Relaxed surfaces of SiGeO4 (Cmmm)

Miller indices refer to the conventional cell with roughly a = 6.0 Å, b = 6.0 Å, c = 2.8 Å. A slab's termination, or an adsorbate's site, needn't be the most stable one. Unless it was free, the lattice is the bulk crystal's, which may come from another functional.

A (110) slab (4 Ge, 16 O and 4 Si atoms), relaxed in r2SCAN with the first 12 atoms held:
24
Lattice="2.7702 0 0 0 4.298 0 0 0 30.6148" pbc="T T F"
O 1.385 0.716 11.248
Si 0 4.205 12.048
O 1.385 3.396 12.848
O 0 1.169 13.324
Ge 1.385 2.033 14.197
O 0 2.896 15.069
O 1.385 0.669 15.545
Si 0 4.158 16.346
O 1.385 3.35 17.146
O 0 1.123 17.622
Ge 1.385 1.986 18.494
O 0 2.849 19.367
O 1.385 0.526 6.876
Si 0 0.048 7.759
O 1.385 3.298 8.483
O 0 1.154 9.058
Ge 1.385 2.083 9.896
O 0 2.94 10.769
O 1.385 0.624 19.855
Si 0 4.112 20.65
O 1.385 3.256 21.417
O 0 0.957 21.984
Ge 1.385 2.023 22.786
O 0 2.531 23.786

A (010) slab (5 Ge, 20 O and 5 Si atoms), relaxed in r2SCAN:
30
Lattice="2.7702 0 0 0 6.0453 0 0 0 28.3976" pbc="T T F"
O 1.385 0 6.912
Si 0 0 7.88
O 0 1.853 7.934
O 0 4.192 7.934
Ge 1.385 3.023 8.23
O 1.385 0 9.201
O 1.385 3.023 10.031
Ge 1.385 0 11.074
O 0 1.244 11.146
O 0 4.801 11.146
Si 0 3.023 11.2
O 1.385 3.023 12.294
O 1.385 0 13.052
Si 0 0 14.199
O 0 1.802 14.199
Ge 1.385 3.023 14.199
O 0 4.243 14.199
O 1.385 0 15.346
O 1.385 3.023 16.104
Si 0 3.023 17.197
Ge 1.385 0 17.324
O 0 1.244 17.251
O 0 4.801 17.251
O 1.385 3.023 18.367
O 1.385 0 19.196
Ge 1.385 3.023 20.167
Si 0 0 20.518
O 0 1.853 20.464
O 0 4.192 20.464
O 1.385 0 21.486

A (100) slab (5 Ge, 20 O and 5 Si atoms), relaxed in r2SCAN:
30
Lattice="2.7702 0 0 0 6.1111 0 0 0 28.4455" pbc="T T F"
O 0 0 6.894
Ge 1.385 0 7.988
O 1.385 1.971 8.056
O 1.385 4.14 8.056
Si 0 3.056 8.318
O 0 0 9.376
O 0 3.056 9.998
Si 0 0 11.128
O 1.385 1.153 11.189
O 1.385 4.958 11.189
Ge 1.385 3.056 11.252
O 0 3.056 12.441
O 0 0 12.983
Ge 1.385 0 14.223
O 1.385 1.924 14.223
Si 0 3.056 14.223
O 1.385 4.187 14.223
O 0 0 15.462
O 0 3.056 16.005
Ge 1.385 3.056 17.194
Si 0 0 17.318
O 1.385 1.153 17.257
O 1.385 4.958 17.257
O 0 3.056 18.447
O 0 0 19.069
Si 0 3.056 20.128
O 1.385 1.971 20.389
O 1.385 4.14 20.389
Ge 1.385 0 20.458
O 0 0 21.551

A (331) slab (9 Ge, 36 O and 9 Si atoms), relaxed in r2SCAN:
54
Lattice="4.298 0 0 -0.0465 9.3562 0 0 0 24.3577" pbc="T T F"
O 2.632 8.65 6.742
O 0.858 1.349 6.887
O 3.674 4.012 6.963
O 1.152 5.702 6.995
Si 0.008 2.593 7.438
Ge 2.058 7.1 7.365
Ge 1.922 0.362 8.037
O 3.054 1.849 8.227
Si 0.093 5.01 8.225
O 3.439 6.519 8.308
O 0.954 3.451 8.511
O 1.065 8.089 8.477
O 3.099 4.33 9.511
O 1.238 1.114 9.644
O 0.86 5.868 9.624
O 3.416 8.979 9.59
Ge 2.204 2.697 9.697
Si 4.253 7.45 9.682
O 3.519 2.077 10.835
O 3.062 6.79 10.785
Si 0.017 0.475 10.869
Ge 2.19 5.17 10.881
O 0.825 8.272 10.984
O 1.301 3.552 11.058
O 3.05 9.25 12.084
O 0.87 1.358 12.203
Si 0.047 2.947 12.179
O 3.521 4.536 12.155
Ge 2.172 7.625 12.179
O 1.295 6 12.274
O 3.091 2.343 13.3
O 3.52 6.979 13.373
Ge 2.201 0.725 13.477
O 0.872 3.818 13.523
Si 0.076 5.419 13.489
O 1.283 8.461 13.573
O 3.531 0.026 14.734
Ge 2.187 3.197 14.661
O 3.153 4.78 14.714
Si 0.092 7.8 14.676
O 1.292 1.565 14.846
O 0.929 6.271 14.767
O 3.437 2.444 15.847
O 3.28 7.162 15.881
O 0.905 8.732 16.05
Si 0 0.884 16.133
O 1.337 4.045 16.13
Ge 2.469 5.533 16.321
Si 0.085 3.301 16.919
Ge 2.286 8.151 16.993
O 3.239 0.193 17.363
O 0.717 1.883 17.395
O 3.533 4.546 17.47
O 1.713 6.6 17.616
